Relaxed structures: P2/c YTaO4(11-1) on P21/c TaON(111)

1 cell of YTaO4(11-1) on 1 of TaON(111), with [101] along [1-10]; the film is strained by +3.8% and −3.3% in the plane and −0.2% along its normal. The learned potential PET-MAD placed the film on the substrate, for up to three pairs of terminations. DFT then relaxed up to 6 Å on each side of the interface, with the rest of the substrate held and the rest of the film rigid, and the same atoms of each slab alone.

The interface (28 N, 76 O, 40 Ta and 12 Y atoms), relaxed in r2SCAN+rVV10:
156
Lattice="7.0629 0 0 -2.9811 6.5724 0 0 0 50.4" pbc="T T F"
O 5.91 1.252 6.527
N 3.018 1.913 6.728
N 1.325 5.186 6.949
O -1.968 6.114 6.855
Ta 2.74 0.034 7.442
Ta 3.065 6.147 7.477
Ta 4.819 2.42 7.705
Ta 1.749 3.251 7.679
N 3.544 4.091 8.02
O -0.311 3.184 8.092
N 4.56 0.675 8.566
O 1.756 1.409 8.751
O -0.534 5.623 9.188
N 3.713 6.269 9.409
O 1.592 3.898 9.63
N 4.868 2.898 9.801
Ta 3.491 4.359 10.149
Ta -0.428 3.874 10.168
Ta 1.394 0.411 10.455
Ta 5.268 0.871 10.459
N -0.013 1.858 10.802
O 3.285 0.847 10.985
N -1.863 5.051 11.21
O 2.423 5.738 11.468
O 3.019 3.359 11.898
N 0.247 4.057 12.137
O 5.137 1.705 12.403
N 1.363 0.686 12.559
Ta -0.031 2.146 12.904
Ta 3.158 1.655 12.952
Ta -1.202 5.234 13.149
Ta 1.988 4.742 13.197
N 0.593 6.202 13.543
O 3.882 5.183 13.698
N 1.71 2.832 13.964
O -1.063 3.529 14.203
O -0.46 1.133 14.639
N 3.831 1.831 14.879
O -1.323 6.051 15.144
N 1.966 5.033 15.3
Ta 0.572 6.493 15.645
Ta 3.761 6.001 15.693
Ta 5.572 2.516 15.938
Ta 2.382 3.008 15.89
N 4.178 3.976 16.284
O 0.404 2.958 16.439
N 5.294 0.606 16.705
O 2.521 1.304 16.944
O 0.144 5.479 17.38
N -2.629 6.177 17.62
O 2.261 3.826 17.886
N 5.55 2.807 18.041
Ta 0.282 3.775 18.434
Ta 4.156 4.267 18.386
Ta 5.966 0.782 18.631
Ta 2.093 0.29 18.679
N 0.699 1.75 19.025
O 3.988 0.732 19.18
N -1.166 4.952 19.446
O 3.124 5.65 19.685
O 3.736 3.262 20.126
N 0.956 3.962 20.354
O 5.845 1.585 20.622
N 2.082 0.584 20.783
Ta 0.68 2.042 21.116
Ta 3.862 1.561 21.171
Ta 2.689 4.645 21.422
Ta -0.494 5.135 21.38
N 1.301 6.086 21.791
O 4.575 5.105 21.938
N 2.407 2.753 22.179
O -0.389 3.399 22.382
O 0.287 1.033 22.84
N 4.513 1.744 23.087
O -0.623 5.893 23.388
N 2.696 4.934 23.57
Ta -2.612 5.902 23.923
Ta 1.293 6.425 23.883
Ta -0.724 2.456 24.148
Ta 3.121 2.928 24.104
N 4.921 3.852 24.545
O 1.068 2.918 24.681
N 6.033 0.596 24.854
O 3.053 1.156 25.048
O 0.909 5.561 25.686
O -2.046 5.911 25.939
O 3.179 3.368 26.201
O -0.878 2.837 26.508
Ta 2.823 0.305 26.828
Ta 4.782 4.136 26.821
Y 1.166 3.747 26.921
Y 6.439 0.672 27.106
O 1.455 1.505 27.316
O 4.285 0.91 27.774
O -0.579 5.218 27.817
O 3.234 5.199 27.913
O 4.694 3.488 28.798
O 1.256 3.526 29.183
O -0.335 1.079 29.336
Ta 3.214 4.661 29.842
O 2.471 0.676 29.851
Y 4.604 1.552 30.031
Y -0.346 4.998 30.099
Ta 1.097 1.879 30.213
O 1.817 5.839 30.262
O 4.596 5.394 30.849
O 2.957 3.062 30.928
O -0.587 2.941 31.125
O 1.068 1.461 32.138
O 4.55 1.283 32.32
O -0.04 5.468 32.371
O 2.773 5.089 32.966
Ta -0.602 2.527 33.063
Y 2.904 2.804 33.236
Y -2.152 5.947 33.178
Ta 1.357 6.226 33.349
O 5.042 3.664 33.452
O 0.795 3.28 34.045
O 6.244 0.897 34.09
O 2.665 0.721 34.275
O 1.339 5.814 35.289
O 3.212 3.248 35.522
O -2.242 5.636 35.471
O -1.038 2.869 36.116
Ta 2.65 0.307 36.214
Y 1.1 3.728 36.329
Y 6.156 0.584 36.386
Ta 4.609 4.007 36.5
O 1.231 1.444 36.602
O 4.047 1.06 37.196
O -0.548 5.25 37.24
O 2.936 5.074 37.426
O 4.591 3.595 38.439
O 1.01 3.417 38.621
O 6.464 1.029 38.672
O 2.199 0.626 39.244
Y 4.363 1.521 39.43
Ta 2.889 4.631 39.361
Y -0.639 4.923 39.562
Ta 0.807 1.784 39.673
O 1.52 5.798 39.797
O 2.668 3.026 40.398
O 4.268 5.377 40.388
O -0.811 2.855 40.617
O 0.882 1.315 41.596
O 4.221 1.271 41.614
O -0.352 5.389 41.792
Ta -0.837 2.426 42.58
Y -2.498 5.776 42.583
Y 2.602 2.67 42.705
O 2.45 4.91 42.695
Ta 1.073 6.282 42.65
O 4.765 3.535 43.092
O 5.992 0.717 43.367
O 0.557 3.105 43.519
O 2.957 0.541 43.871

The strained slab of P2/c YTaO4(11-1) alone (48 O, 12 Ta and 12 Y atoms), relaxed in r2SCAN+rVV10:
72
Lattice="7.0629 0 0 -2.9811 6.5724 0 0 0 32" pbc="T T F"
O 1.018 6.006 6.928
O 3.422 3.42 7.271
O -2.015 5.811 7.436
O -0.796 2.998 7.693
O 1.524 1.625 8.075
Y 1.363 3.868 8.066
Ta 2.894 0.247 8.151
Y 6.465 0.758 8.195
Ta 4.805 4.102 8.217
O 4.33 1.133 9.008
O -0.248 5.242 9.168
O 3.09 5.216 9.188
O 4.783 3.664 10.176
O -0.293 1.163 10.393
O 1.317 3.504 10.37
O 2.449 0.72 10.95
Ta 3.151 4.726 11.103
Y 4.62 1.595 11.228
Ta 1.096 1.902 11.423
Y -0.396 5.008 11.353
O 1.767 5.895 11.54
O 4.549 5.508 12.093
O 2.946 3.08 12.158
O -0.594 2.945 12.345
O 1.062 1.465 13.359
O 4.543 1.287 13.541
O -0.047 5.472 13.592
O 2.766 5.093 14.186
Ta -0.609 2.531 14.284
Y -2.158 5.951 14.399
Y 2.897 2.808 14.456
Ta 1.35 6.23 14.57
O 5.035 3.668 14.672
O 6.237 0.901 15.31
O 0.788 3.284 15.266
O 2.658 0.725 15.496
O 1.332 5.818 16.509
O 3.205 3.252 16.742
O -2.249 5.64 16.691
O -1.044 2.873 17.337
Ta 2.643 0.311 17.434
Y 1.094 3.732 17.549
Y 6.15 0.588 17.607
Ta 4.602 4.011 17.72
O 1.225 1.448 17.822
O 4.04 1.064 18.416
O -0.555 5.254 18.461
O 2.929 5.078 18.646
O 4.585 3.598 19.66
O 1.003 3.421 19.842
O 6.457 1.033 19.893
O 2.192 0.63 20.464
Ta 2.882 4.635 20.581
Y 4.356 1.525 20.651
Y -0.646 4.927 20.782
Ta 0.8 1.787 20.893
O 1.513 5.802 21.018
O 2.661 3.03 21.619
O 4.261 5.381 21.608
O -0.818 2.858 21.838
O 0.875 1.319 22.816
O 4.214 1.275 22.835
O -0.359 5.393 23.012
Ta -0.844 2.43 23.801
Y -2.505 5.78 23.803
Y 2.595 2.674 23.925
O 2.443 4.914 23.915
Ta 1.066 6.286 23.871
O 4.758 3.538 24.313
O 5.985 0.721 24.588
O 0.55 3.109 24.739
O 2.95 0.545 25.092
